Relaxed structures: Pmn21 WTe2(001) on P63mc AlN(0001)A

3 cells of WTe2(001) on 8 of AlN(0001)A, with [010] along [11-20]; the film is strained by +2.4% and −1.2% in the plane and −0.9% along its normal. The learned potential PET-MAD placed the film on the substrate, for up to three pairs of terminations. DFT then relaxed up to 6 Å on each side of the interface, with the rest of the substrate held and the rest of the film rigid, and the same atoms of each slab alone.

The interface (72 Al, 72 N, 24 Te and 12 W atoms), relaxed in r2SCAN+rVV10:
180
Lattice="6.2031 0 0 0 10.7442 0 0 0 48" pbc="T T F"
N 1.55 0.866 6.989
N 3.122 3.594 6.986
N 6.178 3.592 6.988
N 4.652 6.238 6.989
N 0.02 8.966 6.986
N 3.076 8.964 6.988
Al 4.651 4.475 7.435
Al 1.549 9.847 7.435
Al 0.213 1.912 7.522
Al 2.885 1.915 7.521
Al 1.548 4.227 7.521
Al 3.315 7.284 7.522
Al 5.987 7.287 7.521
Al 4.65 9.599 7.521
N 3.123 1.777 9.375
N 6.18 1.777 9.376
N 1.55 4.501 9.375
N 4.652 4.476 9.404
N 0.022 7.149 9.375
N 3.079 7.149 9.376
N 1.55 9.848 9.404
N 4.652 9.873 9.375
Al 1.55 0.866 9.95
Al 4.651 0.894 9.976
Al 3.126 3.595 9.95
Al 6.177 3.595 9.95
Al 4.652 6.238 9.95
Al 1.55 6.266 9.976
Al 0.024 8.967 9.95
Al 3.076 8.967 9.95
N 1.551 0.895 11.847
N 4.652 0.895 11.847
N 0 3.581 11.847
N 3.102 3.581 11.847
N 1.551 6.267 11.847
N 4.652 6.267 11.847
N 0 8.954 11.847
N 3.102 8.954 11.847
Al 0 1.791 12.435
Al 3.102 1.791 12.435
Al 1.551 4.477 12.435
Al 4.652 4.477 12.435
Al 0 7.163 12.435
Al 3.102 7.163 12.435
Al 1.551 9.849 12.435
Al 4.652 9.849 12.435
N 0 1.791 14.333
N 3.102 1.791 14.333
N 1.551 4.477 14.333
N 4.652 4.477 14.333
N 0 7.163 14.333
N 3.102 7.163 14.333
N 1.551 9.849 14.333
N 4.652 9.849 14.333
Al 1.551 0.895 14.921
Al 4.652 0.895 14.921
Al 0 3.581 14.921
Al 3.102 3.581 14.921
Al 1.551 6.267 14.921
Al 4.652 6.267 14.921
Al 0 8.954 14.921
Al 3.102 8.954 14.921
N 1.551 0.895 16.819
N 4.652 0.895 16.819
N 0 3.581 16.819
N 3.102 3.581 16.819
N 1.551 6.267 16.819
N 4.652 6.267 16.819
N 0 8.954 16.819
N 3.102 8.954 16.819
Al 0 1.791 17.407
Al 3.102 1.791 17.407
Al 1.551 4.477 17.407
Al 4.652 4.477 17.407
Al 0 7.163 17.407
Al 3.102 7.163 17.407
Al 1.551 9.849 17.407
Al 4.652 9.849 17.407
N 0 1.791 19.305
N 3.102 1.791 19.305
N 1.551 4.477 19.305
N 4.652 4.477 19.305
N 0 7.163 19.305
N 3.102 7.163 19.305
N 1.551 9.849 19.305
N 4.652 9.849 19.305
Al 1.551 0.895 19.893
Al 4.652 0.895 19.893
Al 0 3.581 19.893
Al 3.102 3.581 19.893
Al 1.551 6.267 19.893
Al 4.652 6.267 19.893
Al 0 8.954 19.893
Al 3.102 8.954 19.893
N 1.551 0.895 21.791
N 4.652 0.895 21.791
N 0 3.581 21.791
N 3.102 3.581 21.791
N 1.551 6.267 21.791
N 4.652 6.267 21.791
N 0 8.954 21.791
N 3.102 8.954 21.791
Al 0 1.791 22.379
Al 3.102 1.791 22.379
Al 1.551 4.477 22.379
Al 4.652 4.477 22.379
Al 0 7.163 22.379
Al 3.102 7.163 22.379
Al 1.551 9.849 22.379
Al 4.652 9.849 22.379
N 3.081 1.805 24.257
N 6.195 1.793 24.256
N 1.536 4.488 24.308
N 4.663 4.489 24.292
N 3.103 7.175 24.314
N 6.193 7.16 24.288
N 1.554 9.832 24.284
N 4.65 9.836 24.282
Al 1.531 0.878 24.813
Al 4.639 0.891 24.784
Al 3.108 3.6 24.806
Al 6.192 3.558 24.872
Al 1.543 6.298 24.883
Al 4.649 6.281 24.904
Al 0.002 8.945 24.88
Al 3.104 8.969 24.951
N 4.59 0.941 26.634
N 1.537 0.908 26.688
N 3.116 3.6 26.713
N 6.194 3.513 26.822
N 1.533 6.29 26.799
N 4.648 6.261 26.846
N 0.001 8.925 26.78
N 3.114 9.021 26.892
Al 3.068 1.8 27.092
Al 1.544 4.47 27.218
Al 6.157 1.64 27.395
Al 4.659 4.46 27.36
Al 6.192 7.18 27.423
Al 4.754 9.976 27.417
Al 3.092 7.213 27.49
Al 1.429 9.946 27.506
N 6.041 0.161 28.649
N 2.94 7.034 29.337
Te 2.478 5.095 29.65
Te 2.587 2.036 29.814
Te 2.822 9.551 29.988
Te 5.591 3.734 30.343
Te 5.957 7.376 30.292
Te 5.74 0.287 30.668
W 3.298 7.313 31.39
W 3.267 3.701 31.826
W 1.002 5.307 31.829
W 3.268 0.598 31.94
W 1.117 9.352 31.957
W 1.012 2.078 32.058
Te 4.736 5.665 33.145
Te 4.665 9.155 33.129
Te 4.809 2.11 33.546
Te 1.665 7.3 33.601
Te 1.614 0.255 34.031
Te 1.643 3.848 34.002
Te 4.407 0.289 36.94
Te 4.407 3.871 36.94
Te 4.407 7.452 36.94
Te 1.338 2.076 37.572
Te 1.338 5.657 37.572
Te 1.338 9.238 37.572
W 3.831 2.08 38.903
W 3.831 5.661 38.903
W 3.831 9.243 38.903
W 6.011 0.293 39.125
W 6.011 3.874 39.125
W 6.011 7.455 39.125
Te 2.294 0.296 40.475
Te 2.294 3.877 40.475
Te 2.294 7.459 40.475
Te 5.428 2.084 41.089
Te 5.428 5.665 41.089
Te 5.428 9.246 41.089

The strained slab of Pmn21 WTe2(001) alone (24 Te and 12 W atoms), relaxed in r2SCAN+rVV10:
36
Lattice="6.2031 0 0 0 10.7442 0 0 0 25.6" pbc="T T F"
Te 2.613 2.138 7.142
Te 2.619 5.72 7.137
Te 2.616 9.301 7.14
Te 5.678 7.511 7.749
Te 5.677 0.347 7.752
Te 5.677 3.928 7.75
W 3.201 0.345 9.094
W 3.202 3.934 9.092
W 3.204 7.507 9.091
W 1.004 2.136 9.324
W 1.007 5.718 9.32
W 1.005 9.304 9.322
Te 4.734 5.72 10.649
Te 4.733 9.299 10.65
Te 4.732 2.139 10.651
Te 1.591 0.347 11.281
Te 1.593 3.929 11.279
Te 1.595 7.51 11.277
Te 4.505 0.349 14.276
Te 4.505 3.93 14.276
Te 4.505 7.511 14.276
Te 1.435 2.135 14.907
Te 1.435 5.716 14.907
Te 1.435 9.297 14.907
W 3.928 2.139 16.238
W 3.928 5.721 16.238
W 3.928 9.302 16.238
W 6.108 0.352 16.46
W 6.108 3.933 16.46
W 6.108 7.515 16.46
Te 2.391 0.355 17.811
Te 2.391 3.936 17.811
Te 2.391 7.518 17.811
Te 5.525 2.143 18.425
Te 5.525 5.724 18.425
Te 5.525 9.306 18.425

The interface (72 Al, 72 N, 24 Te and 12 W atoms), relaxed in r2SCAN+rVV10:
180
Lattice="6.2031 0 0 0 10.7442 0 0 0 50.4" pbc="T T F"
Al 4.657 2.681 7.678
Al 1.555 8.053 7.678
N 4.655 1.018 8.522
N 3.211 3.513 8.525
N 6.096 3.517 8.523
N 1.554 6.39 8.522
N 0.109 8.885 8.525
N 2.994 8.889 8.523
N 1.551 0.893 8.761
N 4.653 6.265 8.761
Al 1.553 4.474 8.925
Al 4.655 9.846 8.925
Al 0.09 1.737 9.281
Al 3.015 1.736 9.281
Al 4.652 4.574 9.28
Al 3.191 7.109 9.281
Al 6.116 7.108 9.281
Al 1.551 9.946 9.28
N 1.552 4.478 10.94
N 4.653 9.851 10.94
N 3.109 1.798 11.145
N 6.189 1.798 11.144
N 4.653 4.465 11.142
N 0.007 7.17 11.145
N 3.088 7.17 11.144
N 1.551 9.837 11.142
Al 1.548 0.896 11.696
Al 4.65 0.883 11.68
Al 0.013 3.588 11.679
Al 3.09 3.588 11.68
Al 1.549 6.255 11.68
Al 4.649 6.269 11.696
Al 3.115 8.96 11.679
Al 6.192 8.96 11.68
N 1.551 0.895 13.574
N 4.652 0.895 13.574
N 0 3.581 13.574
N 3.102 3.581 13.574
N 1.551 6.267 13.574
N 4.652 6.267 13.574
N 0 8.954 13.574
N 3.102 8.954 13.574
Al 0 1.791 14.162
Al 3.102 1.791 14.162
Al 1.551 4.477 14.162
Al 4.652 4.477 14.162
Al 0 7.163 14.162
Al 3.102 7.163 14.162
Al 1.551 9.849 14.162
Al 4.652 9.849 14.162
N 0 1.791 16.06
N 3.102 1.791 16.06
N 1.551 4.477 16.06
N 4.652 4.477 16.06
N 0 7.163 16.06
N 3.102 7.163 16.06
N 1.551 9.849 16.06
N 4.652 9.849 16.06
Al 1.551 0.895 16.648
Al 4.652 0.895 16.648
Al 0 3.581 16.648
Al 3.102 3.581 16.648
Al 1.551 6.267 16.648
Al 4.652 6.267 16.648
Al 0 8.954 16.648
Al 3.102 8.954 16.648
N 1.551 0.895 18.546
N 4.652 0.895 18.546
N 0 3.581 18.546
N 3.102 3.581 18.546
N 1.551 6.267 18.546
N 4.652 6.267 18.546
N 0 8.954 18.546
N 3.102 8.954 18.546
Al 0 1.791 19.134
Al 3.102 1.791 19.134
Al 1.551 4.477 19.134
Al 4.652 4.477 19.134
Al 0 7.163 19.134
Al 3.102 7.163 19.134
Al 1.551 9.849 19.134
Al 4.652 9.849 19.134
N 0 1.791 21.032
N 3.102 1.791 21.032
N 1.551 4.477 21.032
N 4.652 4.477 21.032
N 0 7.163 21.032
N 3.102 7.163 21.032
N 1.551 9.849 21.032
N 4.652 9.849 21.032
Al 1.551 0.895 21.62
Al 4.652 0.895 21.62
Al 0 3.581 21.62
Al 3.102 3.581 21.62
Al 1.551 6.267 21.62
Al 4.652 6.267 21.62
Al 0 8.954 21.62
Al 3.102 8.954 21.62
N 1.551 0.895 23.517
N 4.652 0.895 23.517
N 0 3.581 23.517
N 3.102 3.581 23.517
N 1.551 6.267 23.517
N 4.652 6.267 23.517
N 0 8.954 23.517
N 3.102 8.954 23.517
Al 3.107 1.793 24.118
Al 6.2 1.795 24.12
Al 1.551 4.475 24.112
Al 4.649 4.472 24.117
Al 0.004 7.162 24.116
Al 3.1 7.166 24.115
Al 1.55 9.845 24.116
Al 4.652 9.849 24.107
N 0.009 1.802 26.024
N 3.109 1.783 26.017
N 1.551 4.474 25.985
N 4.636 4.475 26.013
N 0.004 7.147 26.016
N 3.114 7.172 26.012
N 4.655 9.849 25.977
N 1.545 9.852 26.016
Al 1.557 0.898 26.538
Al 4.651 6.26 26.539
Al 4.666 0.86 26.636
Al 0.015 3.619 26.639
Al 3.065 3.585 26.65
Al 1.573 6.235 26.626
Al 3.13 8.98 26.633
Al 6.17 8.957 26.624
N 1.558 0.896 28.511
N 4.691 0.938 28.493
N 3.125 3.516 28.514
N 6.123 3.593 28.496
N 1.599 6.32 28.481
N 4.652 6.261 28.518
N 0.039 8.888 28.475
N 3.048 8.956 28.492
Al 3.154 1.761 28.84
Al 6.197 1.836 28.804
Al 0.045 7.137 28.802
Al 3.107 7.211 28.822
Al 1.522 9.82 28.811
Al 4.599 4.449 28.869
Te 0.648 2.659 31.621
Te 0.596 6.297 31.647
Te 0.643 9.891 31.638
Te 3.654 0.925 32.208
Te 3.725 4.497 32.191
Te 3.674 8.054 32.214
W 1.222 4.454 33.54
W 1.211 0.906 33.6
W 1.206 8.115 33.576
W 5.224 2.689 33.785
W 5.227 6.276 33.812
W 5.195 9.876 33.776
Te 2.751 2.708 35.133
Te 2.732 6.273 35.107
Te 2.747 9.863 35.151
Te 5.836 4.477 35.74
Te 5.801 8.088 35.748
Te 5.787 0.904 35.758
Te 2.922 0.903 38.73
Te 2.922 4.485 38.73
Te 2.922 8.066 38.73
Te 6.056 2.689 39.362
Te 6.056 6.271 39.362
Te 6.056 9.852 39.362
W 2.346 2.694 40.693
W 2.346 6.275 40.693
W 2.346 9.857 40.693
W 4.526 0.907 40.915
W 4.526 4.488 40.915
W 4.526 8.069 40.915
Te 0.809 0.91 42.266
Te 0.809 4.491 42.266
Te 0.809 8.072 42.266
Te 3.943 2.698 42.88
Te 3.943 6.279 42.88
Te 3.943 9.86 42.88
